Relaxed structures: P21 HfZrO4(001) [ferroelectric hafnia (100)] on Fm-3m K2Pt(110)

3 cells of HfZrO4(001) on 2 of K2Pt(110), with [010] along [1-10]; the film is strained by +4.7% and −0.8% in the plane and −0.8% along its normal. The learned potential PET-MAD placed the film on the substrate, for up to three pairs of terminations. DFT then relaxed up to 6 Å on each side of the interface, with the rest of the substrate held and the rest of the film rigid, and the same atoms of each slab alone.

The interface (24 Hf, 36 K, 96 O, 18 Pt and 24 Zr atoms), relaxed in r2SCAN+rVV10:
198
Lattice="5.2999 0 0 0 14.9904 0 0 0 57.6" pbc="T T F"
K 2.652 1.771 7.006
K 2.651 5.721 7.01
K 2.652 9.267 7.006
K 2.651 13.217 7.01
Pt 5.294 7.491 7.164
Pt 5.294 14.986 7.164
Pt 2.645 3.746 9.585
Pt 2.645 11.241 9.585
K 5.298 1.88 9.685
K 0.001 5.613 9.69
K 5.298 9.375 9.685
K 0.001 13.108 9.69
Pt 0 0 12.297
K 2.65 1.874 12.297
K 2.65 5.621 12.297
Pt 0 7.495 12.297
K 2.65 9.369 12.297
K 2.65 13.117 12.297
K 0 1.874 14.947
Pt 2.65 3.748 14.947
K 0 5.621 14.947
K 0 9.369 14.947
Pt 2.65 11.243 14.947
K 0 13.117 14.947
Pt 0 0 17.597
K 2.65 1.874 17.597
K 2.65 5.621 17.597
Pt 0 7.495 17.597
K 2.65 9.369 17.597
K 2.65 13.117 17.597
K 0 1.874 20.247
Pt 2.65 3.748 20.247
K 0 5.621 20.247
K 0 9.369 20.247
Pt 2.65 11.243 20.247
K 0 13.117 20.247
Pt 0 0 22.897
K 2.65 1.874 22.897
K 2.65 5.621 22.897
Pt 0 7.495 22.897
K 2.65 9.369 22.897
K 2.65 13.117 22.897
Pt 2.643 11.26 25.438
K 5.266 5.632 25.543
K 5.265 9.469 25.463
K 0.019 13.062 25.525
K 0.049 1.825 25.575
Pt 2.654 3.742 25.558
K 2.539 9.379 28.056
K 2.821 1.877 28.248
K 2.521 5.712 28.162
Pt 5.128 7.703 28.169
K 2.714 13.131 28.156
Pt 0.179 14.804 28.257
O 3.765 9.917 30.228
O 3.918 4.776 30.265
O 1.399 12.338 30.259
O 3.451 14.904 30.287
O 1.298 2.536 30.38
O 1.721 7.317 30.366
Hf 5.276 8.564 30.663
Hf 5.21 13.735 30.67
Hf 5.224 3.681 31.31
Hf 2.606 11.144 31.351
Hf 2.41 1.138 31.45
Hf 2.809 6.12 31.466
O 4.214 12.371 31.793
O 4.465 7.254 31.898
O 0.99 9.851 31.923
O 0.79 14.92 32.015
O 4.021 2.301 32.063
O 1.336 4.834 32.27
O 4.026 4.853 32.872
O 3.628 10.026 32.885
O 3.436 0.043 32.958
O 1.43 2.261 33.117
O 1.889 7.141 33.144
O 1.663 12.167 33.054
Zr 5.263 11.047 33.565
Zr 5.107 0.995 33.715
Zr 0.109 6.113 33.735
Zr 2.668 3.642 34.028
Zr 2.707 8.705 34.109
Zr 2.659 13.577 34.093
O 4.539 7.725 34.583
O 4.489 12.658 34.563
O 4.394 2.646 34.663
O 1.328 5.018 35.034
O 1.258 10.032 34.955
O 1.235 14.987 34.974
O 3.976 5.044 35.385
O 3.943 10.008 35.413
O 3.944 14.981 35.408
O 1.853 2.674 35.811
O 1.853 7.671 35.811
O 1.853 12.668 35.811
Hf 5.28 3.686 36.339
Hf 5.28 8.682 36.339
Hf 5.28 13.679 36.339
Hf 2.624 1.004 36.684
Hf 2.624 6.001 36.684
Hf 2.624 10.998 36.684
O 4.493 2.029 37.21
O 4.493 7.026 37.21
O 4.493 12.023 37.21
O 1.289 4.659 37.705
O 1.289 9.655 37.705
O 1.289 14.652 37.705
O 3.937 4.667 37.9
O 3.937 9.663 37.9
O 3.937 14.66 37.9
O 1.86 2.013 38.403
O 1.86 7.01 38.403
O 1.86 12.007 38.403
Zr 5.265 1.016 38.946
Zr 5.265 6.013 38.946
Zr 5.265 11.01 38.946
Zr 2.616 3.683 39.283
Zr 2.616 8.68 39.283
Zr 2.616 13.677 39.283
O 4.533 2.705 39.818
O 4.533 7.702 39.818
O 4.533 12.699 39.818
O 1.302 0.042 40.33
O 1.302 5.039 40.33
O 1.302 10.036 40.33
O 3.951 0.048 40.527
O 3.951 5.044 40.527
O 3.951 10.041 40.527
O 1.853 2.673 41.018
O 1.853 7.67 41.018
O 1.853 12.667 41.018
Hf 5.28 3.685 41.546
Hf 5.28 8.681 41.546
Hf 5.28 13.678 41.546
Hf 2.624 1.003 41.891
Hf 2.624 6 41.891
Hf 2.624 10.996 41.891
O 4.493 2.028 42.417
O 4.493 7.025 42.417
O 4.493 12.022 42.417
O 1.289 4.658 42.911
O 1.289 9.654 42.911
O 1.289 14.651 42.911
O 3.937 4.665 43.106
O 3.937 9.662 43.106
O 3.937 14.659 43.106
O 1.86 2.012 43.609
O 1.86 7.009 43.609
O 1.86 12.006 43.609
Zr 5.265 1.015 44.152
Zr 5.265 6.012 44.152
Zr 5.265 11.009 44.152
Zr 2.616 3.682 44.49
Zr 2.616 8.679 44.49
Zr 2.616 13.676 44.49
O 4.533 2.704 45.024
O 4.533 7.701 45.024
O 4.533 12.698 45.024
O 1.306 0.028 45.471
O 1.306 5.025 45.471
O 1.306 10.022 45.471
O 3.939 0.03 45.843
O 3.939 5.027 45.843
O 3.939 10.024 45.843
O 1.789 2.648 46.21
O 1.789 7.645 46.21
O 1.789 12.641 46.21
Hf 0.014 3.662 46.767
Hf 0.014 8.659 46.767
Hf 0.014 13.656 46.767
Hf 2.613 1.043 47.127
Hf 2.613 6.04 47.127
Hf 2.613 11.037 47.127
O 4.31 2.189 47.695
O 4.31 7.186 47.695
O 4.31 12.183 47.695
O 1.236 4.77 48.011
O 1.236 9.767 48.011
O 1.236 14.763 48.011
O 3.839 4.84 48.615
O 3.839 9.837 48.615
O 3.839 14.834 48.615
O 1.587 2.169 48.821
O 1.587 7.166 48.821
O 1.587 12.163 48.821
Zr 5.258 1.12 49.504
Zr 5.258 6.117 49.504
Zr 5.258 11.114 49.504
Zr 2.533 3.688 49.681
Zr 2.533 8.684 49.681
Zr 2.533 13.681 49.681
O 4.004 2.406 50.413
O 4.004 7.403 50.413
O 4.004 12.4 50.413
O 1.193 4.848 50.597
O 1.193 9.845 50.597
O 1.193 14.842 50.597

The strained slab of P21 HfZrO4(001) [ferroelectric hafnia (100)] alone (24 Hf, 96 O and 24 Zr atoms), relaxed in r2SCAN+rVV10:
144
Lattice="5.2999 0 0 0 14.9904 0 0 0 33.6" pbc="T T F"
O 3.468 0.214 6.62
O 3.468 5.211 6.62
O 3.468 10.208 6.62
O 0.909 2.667 6.838
O 0.909 7.664 6.838
O 0.909 12.661 6.838
Hf 4.771 4.008 7.502
Hf 4.771 9.005 7.502
Hf 4.771 14.002 7.502
Hf 2.224 1.444 7.7
Hf 2.224 6.441 7.7
Hf 2.224 11.438 7.7
O 3.726 2.621 8.447
O 3.726 7.618 8.447
O 3.726 12.615 8.447
O 0.891 0.065 8.475
O 0.891 5.061 8.475
O 0.891 10.058 8.475
O 3.681 0.071 9.224
O 3.681 5.067 9.224
O 3.681 10.064 9.224
O 1.44 2.306 9.542
O 1.44 7.303 9.542
O 1.44 12.299 9.542
Zr 5.235 1.028 10.183
Zr 5.235 6.025 10.183
Zr 5.235 11.022 10.183
Zr 2.729 3.616 10.38
Zr 2.729 8.612 10.38
Zr 2.729 13.609 10.38
O 4.453 2.696 11.031
O 4.453 7.693 11.031
O 4.453 12.69 11.031
O 1.309 0.002 11.369
O 1.309 4.999 11.369
O 1.309 9.996 11.369
O 3.988 0.03 11.774
O 3.988 5.027 11.774
O 3.988 10.024 11.774
O 1.89 2.672 12.197
O 1.89 7.668 12.197
O 1.89 12.665 12.197
Hf 0.017 3.683 12.725
Hf 0.017 8.68 12.725
Hf 0.017 13.677 12.725
Hf 2.662 1.001 13.07
Hf 2.662 5.998 13.07
Hf 2.662 10.995 13.07
O 4.53 2.027 13.596
O 4.53 7.023 13.596
O 4.53 12.02 13.596
O 1.326 4.656 14.091
O 1.326 9.653 14.091
O 1.326 14.65 14.091
O 3.975 4.664 14.285
O 3.975 9.661 14.285
O 3.975 14.658 14.285
O 1.897 2.011 14.788
O 1.897 7.007 14.788
O 1.897 12.004 14.788
Zr 0.002 1.014 15.332
Zr 0.002 6.011 15.332
Zr 0.002 11.008 15.332
Zr 2.653 3.681 15.669
Zr 2.653 8.678 15.669
Zr 2.653 13.674 15.669
O 4.57 2.703 16.203
O 4.57 7.699 16.203
O 4.57 12.696 16.203
O 1.339 0.039 16.716
O 1.339 5.036 16.716
O 1.339 10.033 16.716
O 3.988 0.045 16.912
O 3.988 5.042 16.912
O 3.988 10.039 16.912
O 1.89 2.67 17.404
O 1.89 7.667 17.404
O 1.89 12.664 17.404
Hf 0.017 3.682 17.931
Hf 0.017 8.679 17.931
Hf 0.017 13.676 17.931
Hf 2.662 1 18.276
Hf 2.662 5.997 18.276
Hf 2.662 10.994 18.276
O 4.53 2.025 18.802
O 4.53 7.022 18.802
O 4.53 12.019 18.802
O 1.326 4.655 19.297
O 1.326 9.652 19.297
O 1.326 14.649 19.297
O 3.975 4.663 19.492
O 3.975 9.66 19.492
O 3.975 14.657 19.492
O 1.897 2.01 19.995
O 1.897 7.006 19.995
O 1.897 12.003 19.995
Zr 0.002 1.013 20.538
Zr 0.002 6.01 20.538
Zr 0.002 11.006 20.538
Zr 2.653 3.68 20.875
Zr 2.653 8.677 20.875
Zr 2.653 13.673 20.875
O 4.57 2.702 21.41
O 4.57 7.698 21.41
O 4.57 12.695 21.41
O 1.344 0.026 21.857
O 1.344 5.023 21.857
O 1.344 10.019 21.857
O 3.976 0.027 22.229
O 3.976 5.024 22.229
O 3.976 10.021 22.229
O 1.826 2.645 22.596
O 1.826 7.642 22.596
O 1.826 12.639 22.596
Hf 0.051 3.66 23.152
Hf 0.051 8.657 23.152
Hf 0.051 13.654 23.152
Hf 2.65 1.04 23.513
Hf 2.65 6.037 23.513
Hf 2.65 11.034 23.513
O 4.347 2.187 24.081
O 4.347 7.184 24.081
O 4.347 12.18 24.081
O 1.274 4.767 24.396
O 1.274 9.764 24.396
O 1.274 14.761 24.396
O 3.876 4.838 25
O 3.876 9.835 25
O 3.876 14.831 25
O 1.624 2.167 25.207
O 1.624 7.163 25.207
O 1.624 12.16 25.207
Zr 5.295 1.118 25.89
Zr 5.295 6.114 25.89
Zr 5.295 11.111 25.89
Zr 2.57 3.685 26.066
Zr 2.57 8.682 26.066
Zr 2.57 13.679 26.066
O 4.041 2.404 26.799
O 4.041 7.401 26.799
O 4.041 12.398 26.799
O 1.23 4.846 26.983
O 1.23 9.843 26.983
O 1.23 14.839 26.983

The interface (24 Hf, 36 K, 96 O, 18 Pt and 24 Zr atoms), relaxed in r2SCAN+rVV10:
198
Lattice="5.2999 0 0 0 14.9904 0 0 0 57.6" pbc="T T F"
K 2.652 1.771 7.013
K 2.651 5.721 7.017
K 2.652 9.267 7.013
K 2.651 13.217 7.017
Pt 5.294 7.491 7.171
Pt 5.294 14.986 7.171
Pt 2.645 3.746 9.592
Pt 2.645 11.241 9.592
K 5.298 1.88 9.692
K 0.001 5.613 9.697
K 5.298 9.375 9.692
K 0.001 13.108 9.697
Pt 0 0 12.304
K 2.65 1.874 12.304
K 2.65 5.621 12.304
Pt 0 7.495 12.304
K 2.65 9.369 12.304
K 2.65 13.117 12.304
K 0 1.874 14.954
Pt 2.65 3.748 14.954
K 0 5.621 14.954
K 0 9.369 14.954
Pt 2.65 11.243 14.954
K 0 13.117 14.954
Pt 0 0 17.604
K 2.65 1.874 17.604
K 2.65 5.621 17.604
Pt 0 7.495 17.604
K 2.65 9.369 17.604
K 2.65 13.117 17.604
K 0 1.874 20.254
Pt 2.65 3.748 20.254
K 0 5.621 20.254
K 0 9.369 20.254
Pt 2.65 11.243 20.254
K 0 13.117 20.254
Pt 0 0 22.904
K 2.65 1.874 22.904
K 2.65 5.621 22.904
Pt 0 7.495 22.904
K 2.65 9.369 22.904
K 2.65 13.117 22.904
Pt 2.641 11.224 25.439
K 5.267 1.868 25.538
K 0.022 9.414 25.531
K 5.259 13.019 25.465
Pt 2.658 3.753 25.552
K 0.056 5.663 25.571
K 2.519 13.126 28.034
K 2.729 9.344 28.133
K 2.511 1.81 28.16
K 2.854 5.595 28.247
Pt 5.116 14.804 28.173
Pt 0.199 7.653 28.272
O 1.413 10.15 30.218
O 3.752 12.568 30.186
O 1.741 0.175 30.337
O 3.912 2.741 30.268
O 3.421 7.624 30.258
O 1.339 4.933 30.361
Zr 5.218 8.751 30.672
Zr 5.258 13.919 30.66
Zr 5.242 3.832 31.323
Zr 2.602 11.347 31.336
Zr 2.414 6.374 31.44
Zr 2.798 1.386 31.461
O 4.275 10.181 31.803
O 4.49 0.283 31.906
O 0.961 12.593 31.907
O 4.077 5.266 32.036
O 0.771 7.546 32.033
O 1.328 2.645 32.317
O 3.997 2.657 32.906
O 3.446 7.506 32.944
O 3.619 12.5 32.89
O 1.641 10.264 33.044
O 1.817 0.295 33.133
O 1.405 5.208 33.123
Hf 5.234 11.384 33.49
Hf 0.079 1.339 33.697
Hf 5.069 6.475 33.698
Hf 2.599 3.801 34.071
Hf 2.607 8.878 34.129
Hf 2.648 13.755 34.141
O 4.394 9.864 34.567
O 4.433 14.804 34.598
O 4.296 4.874 34.656
O 1.153 12.442 34.894
O 1.225 2.449 35.027
O 1.166 7.483 34.951
O 3.849 2.494 35.409
O 3.869 7.507 35.408
O 3.82 12.515 35.448
O 1.792 4.794 35.815
O 1.792 9.791 35.815
O 1.792 14.788 35.815
Zr 5.197 3.798 36.358
Zr 5.197 8.795 36.358
Zr 5.197 13.791 36.358
Zr 2.549 1.468 36.695
Zr 2.549 6.465 36.695
Zr 2.549 11.462 36.695
O 4.465 0.49 37.23
O 4.465 5.487 37.23
O 4.465 10.483 37.23
O 1.234 2.823 37.742
O 1.234 7.82 37.742
O 1.234 12.817 37.742
O 3.883 2.829 37.939
O 3.883 7.826 37.939
O 3.883 12.823 37.939
O 1.785 0.458 38.43
O 1.785 5.454 38.43
O 1.785 10.451 38.43
Hf 5.212 1.469 38.958
Hf 5.212 6.466 38.958
Hf 5.212 11.463 38.958
Hf 2.557 3.784 39.303
Hf 2.557 8.781 39.303
Hf 2.557 13.778 39.303
O 4.425 4.809 39.829
O 4.425 9.806 39.829
O 4.425 14.803 39.829
O 1.222 2.442 40.324
O 1.222 7.439 40.324
O 1.222 12.436 40.324
O 3.87 2.45 40.518
O 3.87 7.447 40.518
O 3.87 12.444 40.518
O 1.792 4.793 41.021
O 1.792 9.79 41.021
O 1.792 14.787 41.021
Zr 5.197 3.797 41.565
Zr 5.197 8.794 41.565
Zr 5.197 13.79 41.565
Zr 2.549 1.467 41.902
Zr 2.549 6.464 41.902
Zr 2.549 11.46 41.902
O 4.465 0.489 42.437
O 4.465 5.486 42.437
O 4.465 10.482 42.437
O 1.234 2.822 42.949
O 1.234 7.819 42.949
O 1.234 12.816 42.949
O 3.883 2.828 43.145
O 3.883 7.825 43.145
O 3.883 12.822 43.145
O 1.785 0.457 43.637
O 1.785 5.453 43.637
O 1.785 10.45 43.637
Hf 5.212 1.468 44.164
Hf 5.212 6.465 44.164
Hf 5.212 11.462 44.164
Hf 2.557 3.783 44.509
Hf 2.557 8.78 44.509
Hf 2.557 13.777 44.509
O 4.425 4.808 45.036
O 4.425 9.805 45.036
O 4.425 14.802 45.036
O 1.238 2.438 45.472
O 1.238 7.435 45.472
O 1.238 12.432 45.472
O 3.859 2.475 45.847
O 3.859 7.472 45.847
O 3.859 12.469 45.847
O 1.723 4.794 46.216
O 1.723 9.791 46.216
O 1.723 14.788 46.216
Zr 5.229 3.85 46.805
Zr 5.229 8.847 46.805
Zr 5.229 13.843 46.805
Zr 2.494 1.448 47.116
Zr 2.494 6.445 47.116
Zr 2.494 11.442 47.116
O 4.185 0.312 47.717
O 4.185 5.309 47.717
O 4.185 10.306 47.717
O 1.062 2.619 48.029
O 1.062 7.615 48.029
O 1.062 12.612 48.029
O 3.662 2.617 48.682
O 3.662 7.614 48.682
O 3.662 12.611 48.682
O 1.363 0.196 48.819
O 1.363 5.193 48.819
O 1.363 10.189 48.819
Hf 5.088 1.315 49.505
Hf 5.088 6.312 49.505
Hf 5.088 11.309 49.505
Hf 2.358 3.75 49.728
Hf 2.358 8.747 49.728
Hf 2.358 13.744 49.728
O 3.804 0.046 50.411
O 3.804 5.042 50.411
O 3.804 10.039 50.411
O 1.012 2.56 50.601
O 1.012 7.557 50.601
O 1.012 12.553 50.601

The strained slab of P21 HfZrO4(001) [ferroelectric hafnia (100)] alone (24 Hf, 96 O and 24 Zr atoms), relaxed in r2SCAN+rVV10:
144
Lattice="5.2999 0 0 0 14.9904 0 0 0 33.6" pbc="T T F"
O 3.804 2.647 6.633
O 3.804 7.643 6.633
O 3.803 12.641 6.632
O 1.323 0.091 6.83
O 1.323 5.088 6.83
O 1.324 10.083 6.83
Zr 5.142 3.801 7.547
Zr 5.142 8.797 7.547
Zr 5.141 13.795 7.546
Zr 2.572 1.378 7.723
Zr 2.572 6.375 7.723
Zr 2.572 11.371 7.722
O 4.202 0.326 8.406
O 4.202 5.323 8.406
O 4.202 10.32 8.405
O 1.159 2.658 8.617
O 1.159 7.655 8.617
O 1.157 12.651 8.615
O 3.858 2.723 9.213
O 3.858 7.72 9.212
O 3.857 12.716 9.212
O 1.631 0.313 9.535
O 1.631 5.31 9.536
O 1.631 10.307 9.535
Hf 5.22 1.44 10.098
Hf 5.22 6.437 10.098
Hf 5.22 11.433 10.097
Hf 2.618 3.819 10.452
Hf 2.618 8.816 10.451
Hf 2.619 13.813 10.452
O 4.398 4.83 11.013
O 4.397 9.827 11.013
O 4.397 14.824 11.014
O 1.245 2.461 11.382
O 1.245 7.458 11.382
O 1.244 12.455 11.381
O 3.914 2.453 11.748
O 3.914 7.45 11.748
O 3.914 12.447 11.748
O 1.83 4.788 12.187
O 1.83 9.785 12.187
O 1.83 14.782 12.187
Zr 5.236 3.792 12.731
Zr 5.236 8.789 12.731
Zr 5.236 13.786 12.731
Zr 2.587 1.462 13.068
Zr 2.587 6.459 13.068
Zr 2.587 11.456 13.068
O 4.503 0.484 13.603
O 4.503 5.481 13.603
O 4.503 10.477 13.603
O 1.272 2.817 14.115
O 1.272 7.814 14.115
O 1.272 12.811 14.115
O 3.921 2.823 14.311
O 3.921 7.82 14.311
O 3.921 12.817 14.311
O 1.824 0.452 14.803
O 1.824 5.448 14.803
O 1.824 10.445 14.803
Hf 5.251 1.463 15.33
Hf 5.251 6.46 15.33
Hf 5.251 11.457 15.33
Hf 2.595 3.778 15.675
Hf 2.595 8.775 15.675
Hf 2.595 13.772 15.675
O 4.463 4.803 16.202
O 4.463 9.8 16.202
O 4.463 14.797 16.202
O 1.26 2.436 16.696
O 1.26 7.433 16.696
O 1.26 12.43 16.696
O 3.908 2.444 16.891
O 3.908 7.441 16.891
O 3.908 12.438 16.891
O 1.83 4.787 17.394
O 1.83 9.784 17.394
O 1.83 14.781 17.394
Zr 5.236 3.791 17.937
Zr 5.236 8.788 17.937
Zr 5.236 13.784 17.937
Zr 2.587 1.461 18.275
Zr 2.587 6.458 18.275
Zr 2.587 11.454 18.275
O 4.503 0.483 18.809
O 4.503 5.479 18.809
O 4.503 10.476 18.809
O 1.272 2.816 19.322
O 1.272 7.813 19.322
O 1.272 12.81 19.322
O 3.921 2.822 19.518
O 3.921 7.819 19.518
O 3.921 12.816 19.518
O 1.824 0.45 20.009
O 1.824 5.447 20.009
O 1.824 10.444 20.009
Hf 5.251 1.462 20.537
Hf 5.251 6.459 20.537
Hf 5.251 11.456 20.537
Hf 2.595 3.777 20.882
Hf 2.595 8.774 20.882
Hf 2.595 13.771 20.882
O 4.463 4.802 21.408
O 4.463 9.799 21.408
O 4.463 14.796 21.408
O 1.276 2.432 21.844
O 1.276 7.429 21.844
O 1.276 12.426 21.844
O 3.897 2.469 22.22
O 3.897 7.466 22.22
O 3.897 12.463 22.22
O 1.761 4.788 22.588
O 1.761 9.785 22.588
O 1.761 14.782 22.588
Zr 5.267 3.844 23.177
Zr 5.267 8.841 23.177
Zr 5.267 13.837 23.177
Zr 2.532 1.442 23.489
Zr 2.532 6.439 23.489
Zr 2.532 11.436 23.489
O 4.223 0.306 24.089
O 4.223 5.303 24.089
O 4.223 10.3 24.089
O 1.1 2.613 24.401
O 1.1 7.609 24.401
O 1.1 12.606 24.401
O 3.7 2.611 25.055
O 3.7 7.608 25.055
O 3.7 12.605 25.055
O 1.402 0.19 25.192
O 1.402 5.187 25.192
O 1.402 10.184 25.192
Hf 5.126 1.309 25.878
Hf 5.126 6.306 25.878
Hf 5.126 11.303 25.878
Hf 2.396 3.744 26.101
Hf 2.396 8.741 26.101
Hf 2.396 13.738 26.101
O 3.842 0.04 26.783
O 3.842 5.036 26.783
O 3.842 10.033 26.783
O 1.05 2.554 26.973
O 1.05 7.551 26.973
O 1.05 12.547 26.973
